Relaxed structures from a DFT study of one Cr atom on free-standing monolayer 1H-MoS2 with O in place of one S of the upper face

They can include metastable forms and reference structures, such as a clean host or a free molecule. Learned potentials proposed many of the starting structures, and made any amorphous part.

A slab (CrMo27OS53), relaxed in r2SCAN+rVV10:
82
Lattice="14.2758 8.2421 0 -14.2758 8.2421 0 0 0 17" pbc="T T F"
S 1.605 3.345 6.48
S -1.652 2.723 6.948
S -3.177 5.527 7.044
S 6.352 5.526 7.045
S -0.044 5.68 6.966
S 3.233 5.67 6.985
S 11.089 8.224 7.029
S -9.451 10.954 7.009
S -1.629 13.671 7.046
S -4.77 2.754 7.054
S -6.334 5.493 7.104
S -7.927 8.215 7.119
S -4.75 8.244 7.082
S -1.583 8.314 7.083
S 1.597 8.344 7.087
S 4.766 8.317 7.094
S 7.929 8.253 7.065
S -6.332 10.983 7.065
S -3.175 10.986 7.096
S 6.357 10.996 7.118
S -4.777 13.724 7.057
S 4.806 13.698 7.15
S 0.018 16.416 7.05
S 0.028 11.035 7.153
S 3.166 11.043 7.172
S -11.115 8.176 7.297
S 1.607 13.762 7.258
Cr 1.546 1.527 7.636
Mo -0.023 3.752 8.367
Mo 3.201 3.753 8.405
Mo -3.149 3.668 8.571
Mo 6.345 3.685 8.591
Mo -4.735 6.41 8.637
Mo 7.93 6.418 8.614
Mo -1.59 6.457 8.6
Mo 1.591 6.466 8.566
Mo 4.777 6.462 8.611
Mo 12.678 9.133 8.552
Mo -6.327 9.157 8.64
Mo 9.532 9.155 8.606
Mo -4.771 11.907 8.633
Mo -3.195 14.632 8.614
Mo -6.311 3.658 8.654
Mo -7.886 6.383 8.699
Mo -9.458 9.179 8.692
Mo -3.178 9.165 8.651
Mo -0.001 9.187 8.673
Mo 3.183 9.189 8.684
Mo 6.372 9.163 8.656
Mo -1.619 11.9 8.678
Mo 4.806 11.885 8.719
Mo -0.213 14.591 8.691
Mo -10.918 6.318 8.826
Mo 1.582 11.924 8.753
Mo -12.757 8.22 9.318
S 1.571 2.536 9.665
O 13.966 8.07 9.867
S -1.491 2.742 10.042
S 4.702 2.828 10.109
S 0.02 5.454 10.07
S 3.157 5.472 10.086
S 11.127 8.256 10.144
S -4.691 2.741 10.166
S -6.272 5.479 10.225
S -3.131 5.478 10.161
S 6.341 5.505 10.164
S 9.493 5.502 10.18
S -4.748 8.237 10.202
S -1.59 8.24 10.205
S 1.587 8.227 10.202
S 4.78 8.244 10.213
S 7.968 8.235 10.185
S -7.86 8.261 10.224
S -6.369 11.009 10.177
S -3.213 10.98 10.215
S 6.417 10.956 10.238
S -0.028 10.991 10.261
S 3.187 10.987 10.28
S 4.913 13.638 10.341
S -1.708 13.701 10.27
S 1.524 13.825 10.278
S -10.789 8.111 10.52

A slab (CrMo27OS53, net moment 2 μB), relaxed in r2SCAN+rVV10:
82
Lattice="14.2758 8.2421 0 -14.2758 8.2421 0 0 0 17" pbc="T T F"
S -1.602 2.833 6.516
S 11.011 8.2 6.516
S 1.585 2.695 6.633
S 4.738 2.748 6.618
S -6.354 5.507 6.574
S -3.189 5.53 6.571
S 0 5.494 6.6
S 3.151 5.464 6.623
S 6.322 5.482 6.606
S -11.117 8.246 6.607
S 1.567 8.234 6.61
S 4.728 8.22 6.598
S 7.884 8.226 6.572
S -7.936 8.25 6.593
S -4.761 8.266 6.598
S -1.593 8.255 6.606
S 14.244 8.252 6.613
S -6.354 10.996 6.61
S -3.163 11.01 6.623
S -0.018 10.994 6.619
S 3.154 10.977 6.594
S 6.321 10.978 6.575
S 9.485 10.999 6.552
S -4.767 13.723 6.6
S 1.568 13.734 6.607
S 4.756 13.73 6.578
S -1.549 13.753 6.634
Mo 12.563 9.22 7.98
Mo -3.202 3.69 8.106
Mo -0.014 3.653 8.146
Mo -7.936 6.409 8.138
Mo -4.77 6.423 8.139
Mo -1.6 6.413 8.148
Mo 7.914 6.408 8.149
Mo 11.095 6.414 8.145
Mo 6.32 9.149 8.14
Mo 9.47 9.158 8.107
Mo 4.75 11.898 8.138
Mo 7.912 11.908 8.12
Mo 3.183 14.638 8.147
Mo 3.151 3.635 8.189
Mo 6.331 3.659 8.17
Mo 1.572 6.402 8.169
Mo 4.739 6.396 8.166
Mo -12.699 9.085 8.191
Mo 3.158 9.149 8.158
Mo -9.515 9.151 8.161
Mo -6.351 9.162 8.157
Mo -3.177 9.168 8.166
Mo -0.011 9.159 8.17
Mo -4.767 11.908 8.169
Mo -1.581 11.925 8.19
Mo 1.585 11.895 8.162
Mo 0.051 14.687 8.192
O 0.434 16.227 9.538
S -1.617 2.723 9.657
S 1.534 2.689 9.734
S -6.353 5.489 9.688
S -3.193 5.493 9.691
S -0.022 5.483 9.708
S 3.153 5.481 9.731
S 6.336 5.495 9.719
S 9.508 5.505 9.708
S -11.072 8.215 9.718
S -7.929 8.23 9.709
S -4.767 8.243 9.711
S -1.598 8.235 9.719
S 1.576 8.238 9.723
S 4.745 8.236 9.712
S 7.912 8.248 9.692
S 11.098 8.266 9.658
S -9.525 10.975 9.731
S -6.354 10.987 9.723
S -3.177 10.999 9.731
S 0.001 10.99 9.732
S 3.176 10.981 9.709
S 6.338 10.986 9.688
S 9.496 10.994 9.662
S 1.618 13.712 9.719
S 4.766 13.724 9.699
S -1.57 13.799 9.734
Cr 13.35 8.767 10.484

A slab (CrMo27OS53, net moment 2 μB), relaxed in r2SCAN+rVV10:
82
Lattice="14.2758 8.2421 0 -14.2758 8.2421 0 0 0 17" pbc="T T F"
S -1.605 3.089 6.724
S -3.21 5.654 6.947
S 1.806 13.589 6.915
S -4.815 2.779 6.952
S 9.407 5.439 7.032
S -9.431 5.464 7.008
S -6.34 5.533 6.996
S 0.019 5.574 6.994
S 1.589 8.246 7.036
S 4.752 8.184 7.047
S 7.879 8.214 7.034
S 10.956 8.176 7.008
S 14.222 8.219 7.041
S -7.947 8.265 7.047
S -4.779 8.329 7.031
S -1.594 8.314 7.023
S 3.229 10.91 7.025
S 6.345 10.951 7.011
S 1.571 2.659 7.056
S 4.724 2.734 7.078
S 3.146 5.451 7.061
S 6.296 5.464 7.075
S -11.118 8.23 7.069
S -6.381 11.002 7.082
S -0.005 11.007 7.052
S -3.169 11.057 7.082
S -1.552 13.852 7.199
Mo -1.811 1.357 8.267
Mo -6.351 3.682 8.539
Mo -0.043 3.714 8.501
Mo -3.228 3.81 8.455
Mo -1.602 6.467 8.545
Mo 9.466 9.193 8.537
Mo 3.113 3.62 8.622
Mo 6.301 3.65 8.642
Mo -7.899 6.414 8.579
Mo 1.574 6.421 8.593
Mo 4.72 6.374 8.625
Mo 7.875 6.387 8.632
Mo -4.769 6.48 8.555
Mo -12.736 9.047 8.631
Mo -9.535 9.139 8.622
Mo 3.191 9.113 8.6
Mo 6.328 9.132 8.595
Mo -6.369 9.172 8.616
Mo -3.181 9.205 8.603
Mo 0.007 9.173 8.594
Mo 1.669 11.833 8.585
Mo -1.56 11.92 8.644
Mo 4.799 11.873 8.576
Mo 0.439 14.439 8.581
Mo 3.274 14.582 8.575
Mo 10.852 6.317 8.663
Mo -4.798 11.91 8.652
Cr 12.921 7.55 8.825
O 0.286 16.09 9.78
S -1.663 2.869 10.025
S 1.462 2.669 10.129
S -4.747 2.811 10.062
S -9.43 5.459 10.142
S -6.316 5.504 10.116
S -0.035 5.505 10.103
S -3.193 5.558 10.089
S -1.59 8.259 10.138
S 7.933 8.267 10.145
S 11.147 8.332 10.107
S 6.377 10.983 10.13
S 4.702 2.721 10.186
S 3.114 5.46 10.172
S 6.287 5.481 10.196
S -11.111 8.183 10.164
S -7.939 8.225 10.166
S 1.58 8.236 10.157
S 4.757 8.21 10.171
S -4.764 8.27 10.153
S 3.238 10.927 10.15
S -6.385 10.972 10.197
S -3.159 11.01 10.186
S 0.036 10.983 10.162
S 1.811 13.591 10.231
S -1.504 13.798 10.184
S 9.387 5.458 10.275

A slab (CrMo27OS53, net moment 4 μB), relaxed in r2SCAN+rVV10:
82
Lattice="14.2758 8.2421 0 -14.2758 8.2421 0 0 0 17" pbc="T T F"
Cr 12.626 9.19 6.113
S 0.048 16.452 7.5
S 1.619 2.743 7.709
S -1.596 2.78 7.675
S 0.009 5.503 7.748
S -11.086 8.247 7.716
S 11.066 8.228 7.675
S 9.494 10.998 7.741
S -4.765 13.718 7.748
S -1.57 13.704 7.709
S 1.587 13.712 7.716
S -6.347 5.498 7.769
S -3.178 5.5 7.759
S 3.181 5.492 7.767
S 6.346 5.489 7.772
S -7.926 8.24 7.767
S -4.758 8.24 7.777
S -1.585 8.237 7.772
S 1.592 8.237 7.773
S 4.757 8.236 7.777
S 7.92 8.237 7.759
S -9.501 10.987 7.758
S -6.342 10.98 7.773
S -3.169 10.977 7.767
S 0.006 10.97 7.759
S 3.173 10.98 7.767
S 6.337 10.983 7.769
S 4.767 13.728 7.751
Mo -12.734 9.124 9.213
Mo 12.753 9.116 9.196
Mo 0.003 14.702 9.214
Mo -3.185 3.647 9.294
Mo 0.022 3.639 9.271
Mo 3.173 3.642 9.304
Mo -7.939 6.41 9.321
Mo -4.757 6.405 9.327
Mo -1.582 6.395 9.315
Mo 1.589 6.399 9.321
Mo 4.761 6.402 9.33
Mo 7.942 6.408 9.315
Mo 0.003 9.15 9.327
Mo -9.527 9.154 9.307
Mo -6.346 9.153 9.332
Mo -3.168 9.153 9.331
Mo 3.172 9.155 9.332
Mo 6.347 9.153 9.327
Mo 9.521 9.169 9.294
Mo -7.926 11.9 9.327
Mo -4.752 11.902 9.321
Mo -1.571 11.909 9.304
Mo 1.581 11.91 9.308
Mo 4.752 11.906 9.321
Mo 7.928 11.902 9.318
Mo -3.144 14.639 9.271
Mo 3.158 14.657 9.276
O 0.005 16.477 10.248
S -1.556 2.668 10.797
S 1.557 2.672 10.823
S -11.178 8.245 10.825
S 11.183 8.249 10.797
S -1.54 13.793 10.823
S 1.542 13.793 10.825
S -6.351 5.49 10.879
S -3.164 5.464 10.869
S 0.004 5.45 10.857
S 3.168 5.467 10.875
S 6.358 5.492 10.881
S -7.951 8.239 10.878
S -4.756 8.236 10.887
S -1.581 8.225 10.881
S 1.586 8.229 10.884
S 4.762 8.237 10.887
S 7.958 8.244 10.869
S -9.527 10.976 10.871
S -6.338 10.989 10.884
S -3.154 11.001 10.876
S 0.003 10.998 10.872
S 3.161 11.002 10.878
S 6.342 10.991 10.879
S 9.529 10.978 10.862
S -4.722 13.749 10.857
S 4.729 13.75 10.862
